Relaxed structures: Pmmn Cu3Al(100) on P63mc BeO(10-10)

2 cells of Cu3Al(100) on 4 of BeO(10-10), with [010] along [1-21-3]; the film is strained by +4.2% and −1.7% in the plane and −0.7% along its normal. The learned potential PET-MAD placed the film on the substrate, for up to three pairs of terminations. DFT then relaxed up to 6 Å on each side of the interface, with the rest of the substrate held and the rest of the film rigid, and the same atoms of each slab alone.

The strained slab of Pmmn Cu3Al(100) alone (12 Al and 36 Cu atoms), relaxed in r2SCAN+rVV10:
48
Lattice="2.6887 4.3662 0 -8.0661 4.3662 0 0 0 24" pbc="T T F"
Al 1.338 4.946 6.776
Cu -1.355 4.952 6.847
Cu -5.387 7.135 6.846
Al -2.695 7.131 6.775
Cu -2.712 2.773 6.87
Cu -0.017 2.774 6.863
Cu -6.745 4.956 6.87
Cu -4.048 4.958 6.863
Cu -1.346 2.17 8.902
Cu -5.378 4.354 8.902
Al -2.679 4.368 8.899
Cu -0.003 4.378 8.902
Cu -1.344 6.548 8.927
Al -6.712 6.552 8.898
Cu -4.035 6.561 8.901
Cu -5.377 8.731 8.927
Cu -2.691 2.823 10.965
Cu -0.022 2.814 10.959
Cu -6.724 5.006 10.965
Cu -4.055 4.997 10.96
Cu -1.337 4.988 10.967
Al 1.333 4.988 10.964
Cu -5.37 7.171 10.967
Al -2.7 7.172 10.964
Cu -4.018 2.188 13.026
Cu -1.344 2.174 13.027
Cu -8.052 4.371 13.026
Cu -5.377 4.357 13.027
Al -2.674 4.374 13.03
Cu -0.01 4.37 13.029
Al -6.707 6.557 13.03
Cu -4.043 6.553 13.029
Cu -2.686 2.836 15.08
Cu -0.001 2.815 15.072
Cu -6.719 5.019 15.08
Cu -4.034 4.998 15.072
Cu -1.336 4.997 15.083
Al 1.339 4.997 15.09
Cu -5.369 7.18 15.083
Al -2.694 7.181 15.09
Cu 0.009 0.026 17.128
Cu -4.024 2.209 17.128
Cu -1.331 2.205 17.123
Cu -5.364 4.388 17.123
Cu 0.001 4.39 17.137
Cu -4.032 6.573 17.137
Al 1.35 2.216 17.219
Al -2.683 4.399 17.219
